Relaxed structures from a DFT study of interstitial H in amorphous In-Ga-Zn oxide (In:Ga:Zn = 3:2:1)

They can include metastable forms and reference structures, such as a clean host or a free molecule. Learned potentials proposed many of the starting structures, and made any amorphous part.

A periodic cell (Ga24HIn36O102Zn12, charge -1), relaxed in r2SCAN:
175
Lattice="13.0886 0 0 0 13.0886 0 0 0 13.0886" pbc="T T T"
O 5.805 7.914 0.002
O 2.736 0.6 0.06
O 8.292 9.919 0.077
O 3.046 10.778 0.139
O 5.096 2.858 0.155
O 3.786 5.34 0.419
Ga 7.586 8.243 0.371
O 10.604 0.382 0.453
In 12.597 7.33 0.537
O 3.245 8.111 0.666
O 0.075 1.142 0.929
O 10.774 8.34 0.854
O 11.647 5.393 1.056
In 7.142 11.488 1.146
O 8.016 4.721 1.221
O 0.494 9.202 1.196
O 5.426 10.309 1.198
Ga 8.395 2.825 1.336
O 10.197 3.099 1.321
Ga 1.801 1.46 1.431
Zn 4.657 6.828 1.443
O 5.679 0.081 1.489
In 3.766 12.199 1.46
Zn 11.57 1.855 1.83
O 2.156 3.246 1.774
In 4.21 3.775 1.793
In 0.708 4.736 1.817
O 10.972 10.89 1.781
O 7.772 7.578 2.121
Zn 2.094 8.375 2.221
Zn 10.155 12.538 2.25
O 0.732 6.751 2.393
O 5.459 5.37 2.531
Ga 7.242 5.814 2.549
O 2.868 0.575 2.631
In 10.558 4.545 2.745
In 9.816 8.186 2.724
O 8.381 11.889 2.702
In 12.618 10.13 2.804
O 7.716 2.169 2.892
O 12.422 3.59 2.937
Zn 4.945 9.53 2.969
Zn 5.98 1.268 3.091
O 4.02 7.845 3.22
O 11.232 0.636 3.32
O 3.717 11.069 3.298
O 4.604 2.673 3.63
O 10.113 6.316 3.566
O 0.547 11.731 3.673
O 1.241 9.059 3.847
O 0.863 1.654 3.942
O 11.252 9.093 3.975
Ga 12.817 0.209 4.066
O 6.281 10.381 4.145
O 7.393 5.324 4.315
Ga 7.745 12.021 4.428
In 2.934 1.513 4.491
Ga 0.262 3.313 4.532
O 9.752 3.575 4.506
O 1.198 4.92 4.486
In 0.671 7.044 4.497
O 6.075 12.97 4.479
Ga 8.482 2.194 4.697
O 8.751 8.326 4.75
In 2.144 10.774 4.764
Ga 4.812 11.644 4.827
In 5.703 4.153 4.912
Ga 3.95 7.084 4.916
O 8.856 0.374 4.984
O 3.884 5.202 5.091
In 8.916 6.275 5.337
O 6.789 2.451 5.44
O 3.252 12.76 5.455
In 6.953 9.025 5.555
In 10.234 9.621 5.696
O 5.535 7.428 5.769
O 4.036 10.243 5.828
O 8.417 10.869 5.78
O 12.489 0.198 5.911
O 2.365 7.317 5.853
O 2.043 2.754 6.026
O 12.31 3.145 6.041
Ga 2.357 4.668 6.1
O 12.725 7.552 6.192
Ga 10.572 3.68 6.257
In 10.38 0.255 6.443
Zn 6.096 1.065 6.545
O 10.437 5.503 6.506
O 1.007 10.476 6.527
O 11.117 11.223 6.645
O 9.486 2.271 6.683
H 0.861 5.26 6.836
O 5.98 4.597 7.035
O 7.859 6.944 7.093
Ga 12.877 11.735 7.112
O 5.958 12.309 7.112
In 0.322 1.734 7.217
Ga 6.108 6.414 7.241
Ga 11.465 6.837 7.339
In 1.249 8.556 7.265
Zn 3.072 12.735 7.429
O 10.33 8.348 7.454
Zn 4.991 10.429 7.494
O 6.721 9.527 7.578
In 7.809 11.459 7.822
O 1.166 12.918 7.83
O 4.123 1.257 7.884
O 3.016 4.662 7.893
O 9.209 12.998 8.171
O 11.671 1.082 8.313
O 6.756 1.751 8.396
Zn 0.568 4.851 8.4
Ga 6.267 3.58 8.579
In 8.864 2.074 8.724
In 8.26 8.274 8.668
O 12.1 5.972 8.797
O 5.403 6.922 8.834
O 2.758 8.418 8.751
O 12.924 8.639 8.836
O 3.869 11.336 8.778
O 0.75 2.978 8.9
O 10.537 3.66 8.879
In 3.026 2.759 8.993
In 3.349 6.363 9.04
In 11.156 9.679 9.044
O 9.127 10.215 9.031
O 12.278 11.473 9.01
In 5.386 0.103 9.225
O 7.936 4.006 9.211
O 4.865 3.64 9.722
Ga 9.465 4.89 9.703
O 9.386 6.733 9.749
O 6.854 11.823 9.684
In 10.694 12.723 9.731
Ga 3.214 9.923 9.833
In 0.909 12.517 9.942
O 2.378 0.871 10.05
In 11.846 2.429 9.992
O 1.465 5.727 10.078
In 13.017 7.172 10.283
O 9.833 1.417 10.51
O 7.418 8.707 10.577
O 1.733 10.723 10.575
In 5.801 7.433 10.919
O 12.493 0.542 10.983
O 3.986 6.301 11.022
In 7.977 10.764 11.04
O 4.912 0.85 11.132
O 10.822 9.028 11.087
O 4.364 9.214 11.116
O 2.802 3.218 11.317
Zn 1.138 4.179 11.444
Ga 9.984 7.429 11.384
O 9.879 11.681 11.398
Ga 3.185 1.378 11.598
O 12.391 3.576 11.63
O 9.575 4.577 11.636
O 6.52 5.438 11.614
In 4.713 4.322 11.734
O 11.582 6.499 11.734
O 0.902 8.067 11.931
Zn 9.169 0.594 12.217
In 2.503 6.687 12.391
O 7.448 12.479 12.436
Ga 11.261 4.743 12.458
Ga 8.064 5.236 12.501
In 1.199 10.133 12.522
O 12.611 11.356 12.531
O 8.667 7.013 12.592
Ga 12.27 0.06 12.786
In 6.15 1.099 12.752
O 7.957 2.088 12.847
In 10.706 10.298 12.889
O 0.921 5.484 12.959
Ga 4.376 9.439 12.978

A periodic cell (Ga24HIn36O102Zn12, charge -1), relaxed in HSE06:
175
Lattice="13.0886 0 0 0 13.0886 0 0 0 13.0886" pbc="T T T"
O 2.755 0.613 0.065
O 8.271 9.925 0.071
O 5.104 2.868 0.151
O 3.024 10.772 0.162
O 10.61 0.379 0.439
O 3.786 5.337 0.413
Ga 7.575 8.251 0.373
In 12.596 7.329 0.541
O 3.241 8.107 0.667
O 0.082 1.146 0.904
O 10.779 8.336 0.866
O 11.656 5.391 1.048
In 7.127 11.493 1.135
O 8.009 4.723 1.218
O 0.479 9.197 1.196
O 5.418 10.315 1.193
Ga 8.397 2.836 1.332
O 10.196 3.097 1.349
Ga 1.802 1.47 1.418
Zn 4.657 6.827 1.44
O 5.659 0.08 1.475
In 3.75 12.204 1.459
Zn 11.566 1.834 1.814
O 2.165 3.253 1.77
In 4.22 3.78 1.784
In 0.721 4.741 1.814
O 10.996 10.894 1.753
O 7.774 7.576 2.116
Zn 2.08 8.373 2.215
Zn 10.153 12.52 2.237
O 0.73 6.742 2.405
O 5.469 5.369 2.512
O 2.849 0.573 2.623
Ga 7.25 5.81 2.558
In 10.588 4.541 2.749
In 9.812 8.156 2.722
O 8.363 11.889 2.689
In 12.607 10.122 2.807
O 7.708 2.166 2.876
O 12.449 3.62 2.953
Zn 4.935 9.544 2.971
Zn 5.971 1.266 3.087
O 4.031 7.845 3.229
O 11.242 0.616 3.301
O 3.702 11.081 3.298
O 10.038 6.285 3.545
O 4.598 2.68 3.627
O 0.523 11.713 3.704
O 1.232 9.06 3.842
O 0.857 1.652 3.944
O 11.206 9.114 3.956
Ga 12.814 0.208 4.075
O 6.271 10.382 4.154
O 7.379 5.321 4.327
Ga 7.741 12.02 4.42
In 2.925 1.511 4.474
Ga 0.298 3.321 4.544
O 9.761 3.543 4.484
O 1.235 4.926 4.499
In 0.726 7.035 4.508
O 6.076 12.965 4.476
Ga 8.478 2.186 4.662
O 8.739 8.316 4.774
In 2.136 10.763 4.767
Ga 4.795 11.659 4.816
In 5.707 4.147 4.933
Ga 3.971 7.093 4.926
O 8.852 0.377 4.981
O 3.912 5.213 5.125
O 6.801 2.454 5.43
In 8.892 6.279 5.351
O 3.258 12.783 5.454
In 6.951 9.04 5.553
In 10.221 9.625 5.693
O 2.389 7.36 5.849
O 5.553 7.437 5.783
O 4.026 10.273 5.826
O 8.414 10.873 5.773
O 12.473 0.22 5.917
O 2.043 2.753 6.005
O 12.328 3.164 6.041
Ga 2.386 4.65 6.115
Ga 10.58 3.672 6.21
O 12.751 7.534 6.181
In 10.368 0.25 6.438
O 10.44 5.497 6.469
O 0.999 10.472 6.527
Zn 6.147 1.062 6.553
O 11.117 11.239 6.591
O 9.519 2.27 6.695
H 0.907 5.287 6.832
O 5.99 4.597 7.053
O 7.864 6.924 7.129
Ga 12.865 11.736 7.1
O 5.98 12.32 7.133
In 0.305 1.735 7.225
Ga 6.108 6.415 7.256
Ga 11.471 6.829 7.31
In 1.24 8.559 7.27
O 10.356 8.351 7.436
Zn 3.071 12.749 7.437
Zn 5 10.447 7.488
O 6.732 9.532 7.566
In 7.819 11.451 7.827
O 1.153 12.916 7.825
O 4.12 1.253 7.935
O 3.03 4.651 7.916
O 9.217 12.989 8.163
O 11.677 1.086 8.332
O 6.776 1.755 8.398
Zn 0.569 4.844 8.396
Ga 6.274 3.577 8.595
In 8.886 2.085 8.721
In 8.255 8.273 8.675
O 12.117 5.988 8.772
O 5.383 6.921 8.838
O 2.737 8.41 8.758
O 3.868 11.323 8.78
O 0.758 2.972 8.889
O 10.539 3.664 8.929
O 12.927 8.641 8.851
In 3.031 2.757 9.018
In 3.338 6.363 9.048
O 9.134 10.192 9.015
O 12.252 11.465 8.989
In 11.156 9.661 9.053
In 5.41 0.107 9.228
O 7.942 3.995 9.227
O 4.879 3.623 9.741
Ga 9.456 4.889 9.725
O 6.868 11.82 9.684
In 10.689 12.72 9.727
O 9.384 6.734 9.758
Ga 3.2 9.922 9.832
In 0.895 12.51 9.927
In 11.845 2.418 10.001
O 2.347 0.868 10.067
O 1.462 5.728 10.079
In 13.025 7.166 10.277
O 9.829 1.402 10.5
O 7.39 8.716 10.56
O 1.726 10.732 10.582
In 5.784 7.441 10.92
O 12.486 0.522 10.977
O 3.975 6.303 11.024
In 7.974 10.762 11.041
O 4.916 0.836 11.133
O 10.809 9.028 11.091
O 4.341 9.216 11.125
O 2.809 3.208 11.313
Zn 1.144 4.18 11.444
Ga 9.987 7.425 11.386
O 9.873 11.664 11.384
Ga 3.188 1.364 11.59
O 12.39 3.578 11.622
O 6.512 5.456 11.622
In 4.716 4.327 11.735
O 9.572 4.603 11.658
O 11.591 6.506 11.728
O 0.899 8.06 11.936
Zn 9.162 0.591 12.212
Ga 11.272 4.754 12.448
In 2.504 6.688 12.397
O 7.438 12.479 12.437
Ga 8.055 5.261 12.51
In 1.191 10.124 12.521
O 12.612 11.345 12.527
O 8.659 7.032 12.587
Ga 12.271 0.048 12.778
In 6.143 1.102 12.752
O 7.95 2.074 12.862
In 10.712 10.293 12.881
O 0.932 5.484 12.964
Ga 4.362 9.442 12.982
O 5.8 7.925 13.087

A periodic cell (Ga24HIn36O102Zn12, charge -1), relaxed in r2SCAN:
175
Lattice="13.0886 0 0 0 13.0886 0 0 0 13.0886" pbc="T T T"
O 5.824 7.936 0.039
O 2.79 0.629 0.066
O 5.072 2.868 0.074
O 8.358 9.948 0.186
O 3.026 10.788 0.174
O 3.796 5.348 0.309
Ga 7.635 8.258 0.325
O 10.593 0.344 0.487
In 12.62 7.315 0.509
O 3.234 8.096 0.596
O 10.799 8.308 0.813
O 0.074 1.184 0.897
O 11.659 5.375 1.026
O 8.049 4.696 1.215
O 0.498 9.162 1.205
O 5.412 10.335 1.213
In 7.139 11.489 1.175
Ga 8.415 2.806 1.332
O 10.216 3.091 1.321
Ga 1.806 1.475 1.398
Zn 4.657 6.833 1.384
O 5.668 0.106 1.494
In 3.767 12.203 1.49
In 4.226 3.795 1.723
Zn 11.557 1.834 1.829
O 2.16 3.26 1.768
In 0.676 4.717 1.752
O 10.892 10.783 1.873
O 7.819 7.571 2.074
Zn 2.127 8.343 2.2
Zn 10.157 12.495 2.285
O 0.776 6.693 2.427
O 5.471 5.378 2.469
Ga 7.255 5.839 2.485
O 2.778 0.55 2.639
In 10.539 4.553 2.738
In 9.874 8.229 2.695
O 8.359 11.928 2.728
In 12.645 10.123 2.809
O 7.754 2.151 2.89
O 12.428 3.637 2.96
Zn 4.967 9.539 2.995
Zn 6.005 1.28 3.098
O 4.015 7.855 3.167
O 11.241 0.625 3.315
O 3.733 11.082 3.314
O 4.615 2.688 3.575
O 10.186 6.339 3.553
O 0.541 11.748 3.675
O 1.273 9.083 3.808
O 0.834 1.698 4.049
O 11.392 8.989 4.018
Ga 12.819 0.221 4.087
O 7.469 5.301 4.226
O 6.283 10.394 4.2
In 2.948 1.505 4.472
O 9.829 3.533 4.522
In 0.657 7.1 4.488
Ga 7.724 11.997 4.453
O 6.063 12.986 4.497
Ga 0.172 3.345 4.572
O 8.807 8.409 4.614
Ga 8.519 2.194 4.689
In 5.772 4.189 4.845
O 1.105 4.934 4.765
In 2.138 10.782 4.764
Ga 3.948 7.134 4.894
Ga 4.808 11.643 4.855
O 8.835 0.365 5.01
O 3.93 5.212 5.009
In 8.933 6.338 5.272
O 6.815 2.474 5.403
O 3.24 12.759 5.456
In 7.027 9.001 5.586
O 5.556 7.466 5.665
In 10.267 9.615 5.659
O 2.365 7.377 5.793
O 3.984 10.249 5.836
O 8.426 10.86 5.805
O 12.453 0.198 5.923
Ga 2.491 4.552 5.96
O 2.206 2.682 6.086
O 12.335 3.223 6.163
Ga 10.549 3.686 6.332
O 12.828 7.41 6.27
In 10.341 0.234 6.472
Zn 6.18 1.044 6.478
O 10.374 5.509 6.529
O 0.958 10.454 6.504
O 11.089 11.226 6.645
O 9.463 2.263 6.705
O 7.825 7.15 6.864
O 6.052 4.671 6.962
Ga 12.846 11.708 7.122
O 5.938 12.336 7.115
In 0.284 1.69 7.224
Ga 6.057 6.51 7.245
Ga 11.447 6.822 7.324
In 1.272 8.558 7.282
O 10.384 8.35 7.387
Zn 3.044 12.735 7.422
H 4.282 6.526 7.506
Zn 4.93 10.427 7.494
O 6.641 9.572 7.588
O 2.353 4.76 7.791
In 7.777 11.422 7.839
O 1.135 12.892 7.839
O 4.052 1.256 7.931
O 9.16 12.983 8.194
O 11.627 1.06 8.322
O 6.693 1.8 8.353
Ga 6.23 3.639 8.499
Zn 0.531 4.775 8.54
In 8.802 2.061 8.738
O 12.183 5.948 8.742
In 8.054 8.206 8.759
O 2.756 8.459 8.792
O 12.91 8.656 8.834
O 3.843 11.363 8.789
O 0.691 2.889 8.943
O 10.498 3.67 8.864
In 2.921 2.71 8.965
In 3.3 6.331 8.958
O 6.28 7.016 9.007
In 11.091 9.641 9.011
O 9.053 10.13 9.024
O 12.238 11.446 9.015
In 5.369 0.109 9.188
O 7.876 3.98 9.259
O 4.688 3.892 9.474
Ga 9.406 4.892 9.694
O 9.421 6.739 9.702
O 6.848 11.862 9.7
In 10.662 12.704 9.734
Ga 3.209 9.952 9.864
In 0.867 12.496 9.95
In 11.777 2.406 10.005
O 2.329 0.842 10.091
O 1.501 5.77 10.186
In 13.008 7.204 10.271
O 9.8 1.412 10.515
O 1.719 10.735 10.613
O 7.513 8.763 10.842
O 4.044 6.357 10.885
O 12.445 0.512 10.994
In 5.854 7.463 10.994
O 4.939 0.964 11.068
O 10.836 9.035 11.083
O 4.393 9.264 11.13
In 7.961 10.8 11.07
O 2.802 3.22 11.255
Ga 9.971 7.448 11.356
O 9.867 11.689 11.415
Zn 1.133 4.165 11.478
Ga 3.199 1.382 11.585
O 12.384 3.572 11.613
In 4.702 4.333 11.631
O 9.568 4.545 11.613
O 6.505 5.413 11.665
O 11.575 6.492 11.69
O 0.891 8.082 11.92
Zn 9.162 0.571 12.235
In 2.516 6.695 12.268
Ga 11.25 4.754 12.422
Ga 8.07 5.204 12.501
In 1.188 10.128 12.548
O 7.421 12.473 12.454
O 8.696 6.971 12.587
O 12.59 11.343 12.635
In 6.137 1.101 12.744
Ga 12.253 0.054 12.798
O 7.959 2.068 12.851
O 0.935 5.509 12.943
In 10.678 10.281 12.918
Ga 4.369 9.461 12.99

A periodic cell (Ga24HIn36O102Zn12, charge -1), relaxed in HSE06:
175
Lattice="13.0886 0 0 0 13.0886 0 0 0 13.0886" pbc="T T T"
O 5.82 7.946 0.04
O 2.803 0.634 0.08
O 5.083 2.875 0.07
O 8.348 9.955 0.192
O 3.008 10.779 0.196
O 3.791 5.342 0.302
Ga 7.624 8.272 0.331
O 10.598 0.365 0.463
In 12.616 7.325 0.511
O 3.233 8.09 0.601
O 10.806 8.322 0.847
O 0.08 1.166 0.883
O 11.672 5.386 1.022
O 8.039 4.699 1.216
O 0.492 9.161 1.2
O 5.409 10.338 1.211
In 7.13 11.492 1.167
Ga 8.423 2.821 1.323
O 10.222 3.101 1.344
Ga 1.804 1.477 1.398
Zn 4.655 6.831 1.382
O 5.657 0.1 1.479
In 3.759 12.205 1.487
In 4.235 3.793 1.714
In 0.699 4.73 1.747
Zn 11.548 1.806 1.798
O 2.169 3.264 1.756
O 10.979 10.861 1.793
O 7.812 7.562 2.072
Zn 2.117 8.345 2.198
Zn 10.15 12.496 2.271
O 5.473 5.376 2.446
O 0.792 6.688 2.439
Ga 7.255 5.83 2.499
O 2.781 0.552 2.631
In 10.588 4.55 2.745
In 9.849 8.181 2.703
O 8.353 11.908 2.72
In 12.635 10.122 2.802
O 7.754 2.137 2.864
O 12.474 3.684 2.985
Zn 4.96 9.553 3.001
Zn 5.998 1.275 3.086
O 4.024 7.858 3.185
O 11.241 0.623 3.305
O 3.723 11.094 3.314
O 10.123 6.306 3.548
O 4.618 2.692 3.571
O 0.52 11.734 3.704
O 1.257 9.084 3.808
O 0.835 1.686 4.018
O 11.306 9.057 3.972
Ga 12.81 0.221 4.09
O 7.444 5.306 4.245
O 6.276 10.392 4.216
Ga 7.717 11.982 4.444
In 2.944 1.496 4.457
O 9.834 3.502 4.487
In 0.734 7.081 4.499
O 6.066 12.979 4.489
Ga 8.519 2.178 4.638
Ga 0.239 3.342 4.582
O 8.786 8.383 4.642
O 1.146 4.945 4.796
In 2.129 10.775 4.763
Ga 4.793 11.657 4.848
In 5.775 4.176 4.87
Ga 3.973 7.14 4.911
O 8.82 0.364 5.012
O 3.961 5.219 5.037
In 8.91 6.333 5.295
O 6.84 2.479 5.392
O 3.247 12.777 5.459
In 7.023 9.005 5.595
O 5.569 7.473 5.702
In 10.247 9.618 5.659
O 2.395 7.407 5.808
O 3.974 10.274 5.831
O 8.421 10.858 5.801
O 12.441 0.222 5.926
O 2.197 2.69 6.03
Ga 2.529 4.542 5.981
O 12.357 3.221 6.147
O 12.846 7.428 6.236
Ga 10.569 3.675 6.255
In 10.331 0.229 6.461
Zn 6.26 1.029 6.467
O 10.4 5.496 6.483
O 0.96 10.463 6.509
O 11.09 11.245 6.587
O 9.507 2.265 6.713
O 7.835 7.125 6.906
O 6.042 4.66 6.989
Ga 12.832 11.71 7.109
O 5.958 12.346 7.128
In 0.252 1.686 7.246
Ga 6.065 6.498 7.267
Ga 11.469 6.816 7.282
In 1.257 8.573 7.286
O 10.428 8.352 7.361
Zn 3.034 12.75 7.432
H 4.266 6.519 7.517
Zn 4.934 10.443 7.484
O 6.646 9.577 7.58
O 2.383 4.738 7.809
In 7.785 11.413 7.844
O 1.114 12.893 7.842
O 4.03 1.256 7.989
O 9.167 12.975 8.18
O 11.621 1.065 8.344
O 6.716 1.794 8.346
Ga 6.232 3.62 8.519
Zn 0.545 4.765 8.536
In 8.83 2.075 8.726
O 12.215 5.966 8.702
In 8.024 8.209 8.78
O 2.731 8.463 8.794
O 12.909 8.655 8.849
O 3.848 11.355 8.79
O 0.696 2.882 8.938
O 10.5 3.675 8.933
In 2.916 2.701 9.014
In 3.286 6.352 8.963
O 6.253 7.04 9.019
In 11.087 9.619 9.016
O 9.056 10.1 9
O 12.207 11.437 8.992
In 5.388 0.116 9.184
O 7.879 3.967 9.264
O 4.707 3.845 9.515
Ga 9.392 4.889 9.725
O 9.397 6.737 9.716
O 6.858 11.863 9.695
In 10.652 12.7 9.726
Ga 3.2 9.957 9.863
In 0.843 12.483 9.945
In 11.77 2.396 10.027
O 2.284 0.835 10.123
O 1.496 5.77 10.183
In 13.016 7.195 10.265
O 9.789 1.397 10.5
O 1.718 10.743 10.616
O 7.477 8.788 10.84
O 4.029 6.358 10.884
O 12.431 0.502 10.985
In 5.835 7.471 11.005
O 4.933 0.926 11.078
O 10.814 9.034 11.086
O 4.367 9.263 11.141
In 7.951 10.807 11.074
O 2.803 3.203 11.264
Ga 9.968 7.443 11.354
O 9.856 11.676 11.397
Zn 1.138 4.165 11.484
Ga 3.197 1.357 11.587
O 12.382 3.577 11.614
In 4.703 4.336 11.638
O 9.56 4.576 11.644
O 6.496 5.431 11.678
O 11.579 6.502 11.683
O 0.888 8.075 11.922
Zn 9.155 0.573 12.224
In 2.516 6.698 12.275
Ga 11.259 4.769 12.419
Ga 8.058 5.237 12.518
In 1.184 10.122 12.543
O 7.413 12.471 12.456
O 8.69 6.998 12.588
O 12.597 11.335 12.571
In 6.133 1.102 12.742
Ga 12.253 0.034 12.787
O 7.951 2.056 12.864
O 0.942 5.515 12.945
In 10.685 10.278 12.902
Ga 4.356 9.464 12.997

A periodic cell (Ga24HIn36O102Zn12, charge -1), relaxed in r2SCAN:
175
Lattice="13.0886 0 0 0 13.0886 0 0 0 13.0886" pbc="T T T"
O 5.267 3.013 0.072
O 8.316 9.977 0.063
O 3.008 10.796 0.189
O 3.728 5.395 0.363
Ga 7.529 8.343 0.415
O 10.654 0.382 0.504
In 12.583 7.316 0.527
O 3.189 8.13 0.544
O 10.73 8.317 0.81
O 0.155 1.203 0.895
O 5.468 10.375 1.103
In 7.175 11.573 1.099
O 11.628 5.482 1.184
O 0.449 9.153 1.229
Ga 1.908 1.553 1.302
Ga 8.473 2.872 1.327
O 10.296 3.191 1.269
O 8.03 4.727 1.272
Zn 4.665 6.906 1.331
O 5.686 0.125 1.405
In 3.763 12.257 1.458
In 4.338 3.907 1.712
In 0.757 4.714 1.736
Zn 11.618 1.869 1.768
O 2.242 3.284 1.868
O 10.925 10.839 1.89
O 7.713 7.737 2.171
Zn 2.135 8.382 2.172
O 5.595 5.541 2.302
Zn 10.26 12.575 2.34
O 0.872 6.676 2.455
O 2.738 0.587 2.624
Ga 7.369 5.88 2.654
In 9.788 8.175 2.704
O 8.409 12.054 2.651
In 10.61 4.544 2.826
O 7.842 2.185 2.892
Zn 5.026 9.661 2.889
In 12.639 10.136 2.86
Zn 6.1 1.287 2.95
O 12.514 3.665 3.044
O 4.068 8.011 3.116
O 11.419 0.715 3.322
O 3.812 11.16 3.289
O 4.786 2.698 3.403
O 9.574 6.186 3.357
O 1.287 9.108 3.8
O 0.541 11.767 3.756
O 11.309 8.925 3.969
O 6.375 10.479 4.073
Ga 12.952 0.304 4.21
In 3.154 1.544 4.426
O 7.272 5.252 4.407
Ga 7.783 12.09 4.393
O 6.123 13.064 4.385
O 1.03 1.759 4.468
O 9.834 3.492 4.535
In 0.83 7.083 4.498
Ga 8.472 2.193 4.696
Ga 0.229 3.393 4.675
In 2.228 10.8 4.714
O 1.236 4.917 4.849
O 4.073 5.467 4.802
Ga 4.078 7.335 4.833
O 8.803 8.277 4.822
Ga 4.933 11.686 4.915
O 8.939 0.409 5.01
In 5.616 4.008 4.984
In 8.802 6.225 5.396
O 3.295 12.737 5.409
In 7.023 9.129 5.472
O 6.851 2.424 5.562
O 5.656 7.538 5.747
In 10.297 9.591 5.673
O 8.509 10.877 5.694
O 2.491 7.465 5.793
O 4.093 10.183 5.771
O 3.521 3.019 5.908
Ga 2.776 4.735 5.862
O 12.482 0.235 6.03
O 12.85 7.483 6.194
O 12.395 3.265 6.264
Ga 10.611 3.689 6.251
O 10.507 5.535 6.365
In 10.424 0.292 6.497
Zn 5.996 0.97 6.529
O 1.042 10.465 6.483
O 11.146 11.181 6.652
O 6.024 12.079 6.775
O 9.559 2.334 6.852
O 5.804 4.639 7.067
Ga 12.893 11.696 7.114
Ga 6.098 6.453 7.212
O 7.9 6.751 7.242
Ga 11.509 6.854 7.269
In 1.289 8.574 7.263
Zn 3.012 12.546 7.355
In 0.362 1.762 7.544
O 10.35 8.319 7.45
O 6.813 9.466 7.536
Zn 5.033 10.315 7.464
O 2.441 5.101 7.646
O 4.269 0.927 7.733
In 7.839 11.411 7.733
O 1.165 12.778 7.9
O 9.202 12.966 8.167
In 3.013 2.536 8.333
O 11.639 1.138 8.439
O 6.635 1.704 8.409
Ga 6.127 3.542 8.546
Zn 0.723 4.801 8.525
In 8.692 1.943 8.731
O 12.184 5.862 8.651
In 8.283 8.254 8.67
O 3.923 11.279 8.742
O 5.348 6.981 8.781
O 2.753 8.472 8.751
O 12.87 8.522 8.803
H 11.254 4.752 8.946
In 3.317 6.421 9.016
O 9.142 10.215 9.026
O 12.262 11.444 9.045
In 11.16 9.655 9.067
O 7.829 3.884 9.226
O 10.568 4.022 9.171
In 5.3 -0.001 9.297
O 0.415 3.151 9.428
O 4.534 3.665 9.463
O 6.855 11.81 9.566
In 10.706 12.714 9.748
O 9.321 6.74 9.847
Ga 3.204 9.941 9.839
Ga 9.132 4.919 9.941
O 2.419 0.862 9.959
In 0.915 12.511 9.992
In 11.683 2.438 10.226
O 1.477 5.818 10.188
In 12.909 7.111 10.311
O 9.75 1.437 10.498
O 7.392 8.749 10.543
O 1.733 10.718 10.617
In 5.779 7.482 10.887
O 12.467 0.495 11.033
O 3.982 6.347 10.977
In 7.968 10.78 10.992
O 4.933 0.986 11.073
O 10.803 9.013 11.115
O 4.387 9.283 11.092
Zn 0.978 4.034 11.355
O 9.87 11.712 11.424
Ga 3.168 1.482 11.486
O 6.474 5.425 11.491
Ga 9.933 7.441 11.496
O 2.729 3.262 11.631
In 4.591 4.341 11.631
O 9.389 4.568 11.793
O 11.478 6.402 11.755
O 0.794 8.074 11.924
O 12.227 3.464 11.955
Zn 9.185 0.517 12.259
In 2.417 6.649 12.3
O 7.394 12.488 12.328
Ga 7.876 5.3 12.614
O 8.547 7.054 12.64
In 1.184 10.092 12.56
O 12.603 11.331 12.641
In 6.157 1.175 12.702
Ga 11.09 4.679 12.664
Ga 12.32 0.048 12.837
O 8.037 1.996 12.921
O 0.819 5.492 12.92
Ga 4.352 9.483 12.949
In 10.683 10.302 12.943
O 5.787 7.98 13.033
O 2.86 0.656 13.087
